Relaxed point defects in TeMg2As2Be2 (R-3m)

Each is one defect in a periodic cell, named by the atoms that it adds and removes. Nearby atoms may have rearranged, and its site needn't be the most stable one. Unless it was free, the lattice is the bulk crystal's, which may come from another functional.

One interstitial H atom (As14Be14HMg14Te7, charge +1), relaxed in r2SCAN:
50
Lattice="7.8047 6.7591 0 -1.9512 10.1386 0 0 4.5061 9.9066" pbc="T T T"
Te 7.784 6.837 0.004
Mg 2.007 5.662 1.832
Mg 3.91 9.041 1.779
Mg 1.967 12.433 1.774
Mg 5.868 12.375 1.785
Mg 3.874 15.792 1.815
Mg 0.065 2.356 1.892
Mg 0.118 9.057 1.929
As 5.896 7.925 3.431
As 3.938 11.302 3.427
As 5.899 14.684 3.407
As 0.04 4.563 3.455
As 2.013 7.92 3.463
As 0.048 11.316 3.46
As 1.984 14.676 3.457
Be 0.015 6.797 4.139
Be 5.856 10.167 4.125
Be 3.916 13.538 4.112
Be 5.862 16.925 4.118
Be 3.932 6.778 4.151
Be 1.978 10.173 4.158
Be 0.007 13.554 4.169
Be 5.854 7.871 5.73
Be 3.892 11.266 5.735
Be 5.864 14.634 5.718
Be 0.004 4.503 5.763
Be 1.966 7.889 5.769
Be 0.013 11.261 5.766
Be 1.948 14.653 5.766
As -0.024 6.742 6.444
As 5.82 10.122 6.432
As 3.873 13.515 6.423
As 5.829 16.858 6.425
As 3.891 6.749 6.457
As 1.931 10.128 6.46
As -0.031 13.507 6.479
Mg 5.769 12.387 8.002
Mg 5.789 19.068 7.954
Mg 1.972 5.686 8.079
Mg -0.024 8.975 8.055
Mg 3.907 9.008 8.113
Mg 1.975 12.393 8.092
Mg 3.912 15.756 8.116
Te 1.941 7.935 9.903
Te 0.007 11.267 9.886
Te 3.914 11.279 9.897
H -1.059 13.124 9.89
Te 5.893 14.577 9.894
Te 1.921 14.664 9.902
Te 3.945 18.045 9.891

One interstitial H atom (As14Be14HMg14Te7, charge -1), loosely relaxed in r2SCAN:
50
Lattice="7.8047 6.7591 0 -1.9512 10.1386 0 0 4.5061 9.9066" pbc="T T T"
Te 3.911 13.5 0.001
Mg 3.908 9.039 1.718
Mg 1.989 5.608 1.792
Mg 0.039 9.098 1.831
Mg 1.869 12.315 1.82
Mg 5.951 12.37 1.807
Mg 3.897 15.746 1.763
Mg -0.054 2.337 1.883
As 0.106 4.637 3.384
As 5.805 7.815 3.406
As 2.003 7.868 3.391
As -0.106 11.348 3.379
As 3.96 11.389 3.351
As 2.001 14.581 3.422
As 5.881 14.715 3.429
Be 3.876 6.623 4.07
Be 0.015 6.813 4.096
Be -0.04 13.546 4.07
Be 5.828 16.963 4.105
Be 3.939 13.58 4.153
Be 2.783 9.737 4.394
Be 5.05 9.715 4.404
H 3.902 9.064 4.885
Be -0.006 11.301 5.642
Be 0.01 4.538 5.653
Be 1.968 7.89 5.723
Be 5.861 7.852 5.732
Be 1.937 14.616 5.721
Be 5.873 14.684 5.725
Be 3.93 11.365 5.756
As 3.87 6.717 6.418
As -0.017 6.781 6.417
As 1.908 10.186 6.412
As 5.869 10.17 6.441
As -0.038 13.511 6.414
As 5.831 16.905 6.437
As 3.899 13.546 6.453
Mg 1.929 5.621 8.07
Mg 0.016 9.023 8.082
Mg 3.903 9.035 8.086
Mg 1.939 12.396 8.07
Mg 5.871 12.401 8.097
Mg 3.898 15.806 8.085
Mg 5.853 19.149 8.11
Te 1.967 14.644 9.849
Te 1.946 7.887 9.851
Te -0.002 11.283 9.868
Te 3.903 11.274 9.876
Te 7.789 11.266 9.875
Te 5.859 14.658 9.852

One interstitial H atom (As14Be14HMg14Te7, atomic moments summing to 0.5 μB), loosely relaxed in r2SCAN:
50
Lattice="7.8047 6.7591 0 -1.9512 10.1386 0 0 4.5061 9.9066" pbc="T T T"
H -1.126 8.936 0.853
Mg 1.946 5.643 1.746
Mg 5.893 12.429 1.75
Mg 0.034 2.26 1.776
Mg 3.926 9.028 1.758
Mg 1.979 12.411 1.755
Mg 3.924 15.805 1.771
Mg 0.274 9.008 1.99
As 0.04 4.528 3.417
As 5.898 7.913 3.421
As 0.049 11.294 3.43
As 3.95 11.299 3.41
As 2.002 14.669 3.417
As 5.887 14.667 3.431
As 2.062 7.879 3.471
Be 3.966 6.745 4.143
Be 0.014 6.77 4.122
Be 2.003 10.161 4.143
Be 5.858 10.153 4.116
Be 0.023 13.548 4.123
Be 3.921 13.528 4.131
Be 5.863 16.906 4.112
Be 0.004 4.5 5.734
Be 5.855 7.882 5.723
Be 0.005 11.254 5.744
Be 3.902 11.257 5.716
Be 1.936 14.647 5.725
Be 5.841 14.64 5.727
Be 1.957 7.886 5.768
As -0.024 6.745 6.422
As 1.935 10.124 6.434
As 5.826 10.123 6.418
As -0.024 13.503 6.42
As 3.84 13.507 6.432
As 5.824 16.878 6.425
As 3.886 6.74 6.451
Mg 5.728 12.44 7.995
Mg 1.952 5.617 8.075
Mg -0.005 8.985 8.086
Mg 3.908 9.019 8.098
Mg 1.936 12.384 8.094
Mg 3.899 15.783 8.112
Mg 5.843 19.142 8.054
Te 7.691 11.375 9.742
Te 0 11.238 9.808
Te 1.967 7.877 9.883
Te 3.894 11.268 9.891
Te 5.851 14.637 9.893
Te 1.931 14.652 9.882
Te 3.917 18.051 9.888
